Relaxed surfaces of Li2Ba5W3O15 (P63mc)

Miller indices refer to the conventional cell with roughly a = 5.7 Å, c = 23.9 Å. A slab's termination, or an adsorbate's site, needn't be the most stable one. Unless it was free, the lattice is the bulk crystal's, which may come from another functional.

A (0001) slab (10 Ba, 4 Li, 30 O and 6 W atoms), relaxed in r2SCAN with the first 29 atoms held:
50
Lattice="5.7542 0 0 -2.8771 4.9833 0 0 0 38.3882" pbc="T T F"
Ba 0 3.322 13.447
O 1.533 0.885 13.796
O 4.221 0.885 13.796
O 2.877 3.213 13.796
W 2.877 1.661 14.746
Ba 0 0 15.992
O -1.437 2.493 16.003
O 1.437 2.493 16.003
O 0 4.982 16.003
W 0 3.322 17.257
O 0 1.767 18.207
O -1.347 4.1 18.207
O 1.347 4.1 18.207
Ba 2.877 1.661 18.541
Li 0 0 19.847
O 1.52 0.878 20.842
O 4.234 0.878 20.842
O 2.877 3.228 20.842
Ba 0 3.322 20.84
W 2.877 1.661 21.95
O 2.877 0.094 23.086
O 1.52 2.444 23.086
O 4.234 2.444 23.086
Ba 0 0 23.196
Li 0 3.322 23.885
Ba 2.877 1.661 25.394
O 0 1.77 25.743
O -1.344 4.098 25.743
O 1.344 4.098 25.743
Li 0 0 8.353
O 0 1.728 8.936
O -1.38 4.119 8.936
O 1.38 4.119 8.936
Ba 2.877 1.661 9.01
W 0 3.322 9.956
O -1.355 2.54 11.147
O 1.355 2.54 11.147
O 0 4.887 11.147
Ba 0 0 11.394
Li 2.877 1.661 11.959
W 0 3.322 26.695
Ba 0 0 27.939
O -1.417 2.504 27.972
O 1.417 2.504 27.972
O 0 4.959 27.972
W 2.877 1.661 29.27
O 1.517 0.876 30.148
O 4.237 0.876 30.148
O 2.877 3.231 30.148
Ba 0 3.322 30.294

A (11-20) slab (40 Ba, 16 Li, 120 O and 24 W atoms), relaxed in r2SCAN:
200
Lattice="9.9666 0 0 0 23.8942 0 0 0 27.3114" pbc="T T F"
O 9.204 6.403 7.889
O 0.797 10.442 7.854
O 0.763 18.35 7.889
O 9.169 22.389 7.854
O 0.897 1.132 8.055
O 2.456 8.068 8.077
O 9.069 13.079 8.055
O 7.51 20.015 8.077
O 2.59 3.471 8.235
O 7.376 15.419 8.235
O 7.324 8.435 8.371
O 2.642 20.382 8.371
O 6.689 5.789 9.02
W 1.55 9.314 8.974
O 3.278 17.736 9.02
W 8.417 21.261 8.974
W 8.063 6.931 9.119
Ba 8.238 10.784 9.068
W 1.903 18.878 9.119
Ba 1.729 22.731 9.068
Ba 1.44 5.618 9.2
Ba 8.526 17.565 9.2
W 1.739 2.205 9.254
Ba 4.894 8.15 9.317
W 8.227 14.152 9.254
Ba 5.073 20.097 9.317
O 3.283 1.033 9.388
Ba 8.539 1.05 9.368
Ba 1.427 12.997 9.368
O 6.684 12.98 9.388
O 0.151 3.319 9.494
O 9.816 15.266 9.494
Ba 4.858 3.45 9.564
Ba 5.109 15.398 9.564
Li 8.538 4.28 9.719
O 0.013 8.7 9.746
O 2.683 10.505 9.739
Li 1.429 16.227 9.719
O 9.954 20.647 9.746
O 7.283 22.452 9.739
Li 5.206 11.911 9.832
Li 4.76 23.858 9.832
O 8.997 6.045 10.524
O 0.969 17.992 10.524
O 0.856 0.953 10.696
O 5.878 1.069 10.747
O 7.44 3.225 10.735
O 4.048 5.946 10.683
O 9.111 12.9 10.696
O 4.088 13.016 10.747
O 2.526 15.172 10.735
O 5.918 17.893 10.683
O 5.811 10.29 10.767
O 4.156 22.237 10.767
O 2.491 3.157 10.875
O 7.204 7.929 10.904
O 2.435 8.14 10.923
O 7.475 15.104 10.875
O 2.763 19.876 10.904
O 7.532 20.087 10.923
O 8.222 0.933 12.116
W 6.699 2.098 12.143
W 3.28 6.861 12.074
O 8.192 10.248 12.08
O 1.745 12.88 12.116
W 3.268 14.045 12.143
W 6.687 18.808 12.074
O 1.774 22.195 12.08
Ba 3.253 0.994 12.224
O 5.152 3.272 12.199
Ba 0.157 3.363 12.242
O 1.754 5.836 12.186
O 4.842 8.128 12.19
W 6.655 9.294 12.155
Ba 6.713 12.941 12.224
O 4.815 15.22 12.199
Ba 9.809 15.31 12.242
O 8.213 17.783 12.186
O 5.125 20.075 12.19
W 3.312 21.241 12.155
Li 0.077 0.176 12.27
Li 3.357 4.06 12.339
Ba 6.699 5.607 12.271
Ba 9.917 7.955 12.282
Ba 3.329 10.549 12.318
Li 9.889 12.123 12.27
Li 6.61 16.007 12.339
Ba 3.268 17.554 12.271
Ba 0.049 19.902 12.282
Ba 6.637 22.496 12.318
O 7.54 3.212 13.449
O 2.427 15.159 13.449
O 5.888 1.014 13.502
O 4.083 5.88 13.45
O 5.85 10.282 13.511
O 4.078 12.961 13.502
O 5.884 17.828 13.45
O 4.117 22.229 13.511
O 7.382 8.082 13.589
O 2.585 20.029 13.589
O 2.399 8.082 13.722
O 7.568 20.029 13.722
O 0.905 1.014 13.81
O 0.866 10.282 13.8
O 9.061 12.961 13.81
O 9.1 22.229 13.8
O 2.557 3.212 13.863
O 9.066 5.88 13.861
O 7.41 15.159 13.863
O 0.901 17.828 13.861
Li 5.061 0.176 15.041
Li 8.34 4.06 14.972
Ba 1.716 5.607 15.041
Ba 4.934 7.955 15.029
Ba 8.313 10.549 14.993
Li 4.906 12.123 15.041
Li 1.626 16.007 14.972
Ba 8.251 17.554 15.041
Ba 5.032 19.902 15.029
Ba 1.654 22.496 14.993
Ba 8.237 0.994 15.088
O 0.169 3.272 15.112
Ba 5.141 3.363 15.069
O 6.737 5.836 15.125
O 9.825 8.128 15.122
Ba 1.73 12.941 15.088
O 9.798 15.22 15.112
Ba 4.826 15.31 15.069
O 3.23 17.783 15.125
O 0.141 20.075 15.122
O 3.239 0.933 15.195
W 1.715 2.098 15.168
W 8.263 6.861 15.237
W 1.671 9.294 15.156
O 3.209 10.248 15.231
O 6.728 12.88 15.195
W 8.251 14.045 15.168
W 1.704 18.808 15.237
W 8.295 21.241 15.156
O 6.757 22.195 15.231
O 7.474 3.157 16.437
O 2.22 7.929 16.407
O 7.418 8.14 16.388
O 2.492 15.104 16.437
O 7.746 19.876 16.407
O 2.549 20.087 16.388
O 0.827 10.29 16.544
O 9.139 22.237 16.544
O 5.839 0.953 16.615
O 0.895 1.069 16.564
O 2.457 3.225 16.577
O 9.032 5.946 16.628
O 4.127 12.9 16.615
O 9.072 13.016 16.564
O 7.509 15.172 16.577
O 0.935 17.893 16.628
O 4.014 6.045 16.788
O 5.953 17.992 16.788
Li 0.223 11.911 17.48
Li 9.744 23.858 17.48
Li 3.554 4.28 17.592
O 4.996 8.7 17.566
O 7.666 10.505 17.573
Li 6.412 16.227 17.592
O 4.97 20.647 17.566
O 2.3 22.452 17.573
Ba 9.841 3.45 17.747
Ba 0.125 15.398 17.747
O 5.134 3.319 17.817
O 4.833 15.266 17.817
O 8.266 1.033 17.923
Ba 3.556 1.05 17.943
O 1.7 12.98 17.923
Ba 6.41 12.997 17.943
Ba 9.877 8.15 17.994
Ba 0.09 20.097 17.994
W 6.722 2.205 18.058
Ba 6.424 5.618 18.111
W 3.244 14.152 18.058
Ba 3.543 17.565 18.111
W 3.08 6.931 18.193
Ba 3.254 10.784 18.243
W 6.887 18.878 18.193
Ba 6.712 22.731 18.243
O 1.705 5.789 18.292
W 6.533 9.314 18.337
O 8.261 17.736 18.292
W 3.433 21.261 18.337
O 2.341 8.435 18.94
O 7.625 20.382 18.94
O 7.573 3.471 19.076
O 2.393 15.419 19.076
O 7.44 8.068 19.235
O 2.527 20.015 19.235
O 5.88 1.132 19.257
O 4.086 13.079 19.257
O 4.221 6.403 19.422
O 5.746 18.35 19.422
O 5.78 10.442 19.458
O 4.186 22.389 19.458

A (10-10) slab (30 Ba, 12 Li, 90 O and 18 W atoms), relaxed in r2SCAN:
150
Lattice="5.7542 0 0 0 23.8942 0 0 0 30.7533" pbc="T T F"
Ba 2.848 8.159 7.92
O 5.728 8.509 8.147
O 5.745 15.363 8.117
O 5.586 19.856 8.102
Ba 2.858 15.24 8.196
O 1.889 21.842 8.346
O 1.351 6.132 8.559
O 4.339 6.144 8.565
Li 2.856 11.985 8.558
O 1.366 13.019 8.783
O 4.348 13.02 8.778
W 0.555 21.07 9.149
W 5.728 7.01 9.297
O 2.899 1.042 9.547
Ba 0.038 1.162 9.497
O 2.851 10.359 9.5
W 5.734 14.103 9.547
Ba 5.749 17.537 9.619
O 2.844 17.888 9.601
Ba 5.726 10.697 9.676
O 5.327 22.477 9.726
Li 0.015 4.324 9.808
O 1.493 3.294 10.355
O 4.301 3.289 10.354
O 1.475 8.197 10.367
O 4.226 8.199 10.376
O 1.362 15.216 10.38
O 4.345 15.22 10.365
O 1.34 20.21 10.57
O 4.077 20.131 10.784
O 5.731 5.999 10.892
W 2.897 2.177 11.022
Ba 2.866 5.619 11.012
Ba 3.035 22.652 11.026
O 5.729 13.042 11.146
W 2.847 9.38 11.179
W 2.93 18.751 11.187
Li 2.856 16.003 11.349
Ba 2.851 12.975 11.416
O 1.534 0.994 11.831
O 4.28 1.018 11.843
O 1.511 10.433 11.904
O 4.181 10.432 11.908
O 1.436 17.91 11.939
O 4.156 17.688 11.976
O 2.882 3.237 12.67
Li 0.035 0.247 12.793
Ba 5.751 3.469 12.797
Ba 5.721 8.119 12.795
O 2.839 8.223 12.784
Ba 5.732 15.315 12.941
Ba 5.718 19.95 12.926
Li 5.729 11.952 12.962
O 2.837 15.204 13.052
O 2.818 19.863 13.135
O 1.502 5.962 13.631
O 4.179 5.963 13.642
O 1.488 22.205 13.627
O 4.184 22.207 13.633
O 1.502 12.967 13.837
O 4.213 12.982 13.817
Ba 2.871 1.018 14.362
Li 2.864 4.078 14.399
O 5.751 1.018 14.509
W 2.837 6.898 14.463
W 2.832 21.297 14.45
Ba 2.842 10.631 14.563
W 2.861 14.079 14.633
Ba 2.828 17.53 14.597
O 5.716 10.332 14.679
O 5.712 17.838 14.708
O 4.223 8.155 15.243
O 1.338 3.268 15.295
O 4.38 3.262 15.285
O 1.436 8.142 15.254
O 1.503 15.209 15.405
O 4.215 15.215 15.395
O 1.346 20.102 15.447
O 4.313 20.09 15.436
O 2.835 5.891 15.982
O 2.839 22.279 16.011
W 5.738 2.132 16.057
Ba 5.705 5.583 16.093
Ba 5.72 22.579 16.127
W 5.709 9.35 16.24
O 2.874 12.966 16.181
W 5.714 18.845 16.227
Ba 5.748 12.965 16.328
Li 5.741 16.025 16.291
O 1.335 1.035 16.873
O 4.379 1.02 16.853
O 1.302 17.91 17.048
O 1.307 10.26 17.057
O 4.365 10.258 17.063
O 4.379 17.909 17.058
O 5.714 3.257 17.637
O 5.695 7.916 17.555
Li 2.852 0.005 17.728
Ba 2.855 3.368 17.748
Ba 2.841 8.003 17.763
Li 2.912 12.194 17.896
Ba 2.874 15.416 17.893
Ba 2.844 20.066 17.895
O 5.716 20.17 17.906
O 0.005 15.184 18.02
O 1.279 5.741 18.714
O 4.313 5.963 18.751
O 1.402 12.965 18.847
O 1.304 22.379 18.782
O 4.389 22.38 18.786
O 4.411 12.942 18.859
Ba 5.729 1.028 19.274
Li 5.733 4.056 19.341
O 2.852 1.095 19.544
W 0.053 6.804 19.503
W 5.724 21.327 19.511
Ba 0.158 10.704 19.664
W 0.02 14.124 19.668
Ba 5.743 17.566 19.678
O 2.854 17.946 19.798
O 1.2 8.184 19.906
O 4.217 8.263 20.12
O 1.468 3.273 20.325
O 4.24 3.268 20.31
O 1.424 15.236 20.336
O 4.37 15.241 20.335
O 1.349 20.146 20.314
O 4.352 20.144 20.323
Li 2.892 16.271 20.882
O 2.45 10.53 20.964
Ba 2.849 22.644 21.013
W 2.857 2.155 21.143
Ba 2.872 5.59 21.071
O 5.721 5.941 21.089
O 0.022 12.989 21.142
Ba 2.915 13.109 21.193
O 5.728 22.306 21.19
W 2.85 18.957 21.392
W 3.432 9.123 21.541
O 1.471 1.073 21.912
O 4.243 1.071 21.907
Li 5.733 0.037 22.132
O 1.462 18.091 22.125
O 4.228 18.079 22.131
O 4.766 9.894 22.344
Ba 5.736 3.293 22.494
O 2.851 20.456 22.543
O 2.868 3.416 22.573
O 2.709 7.909 22.588
Ba 5.725 20.106 22.77
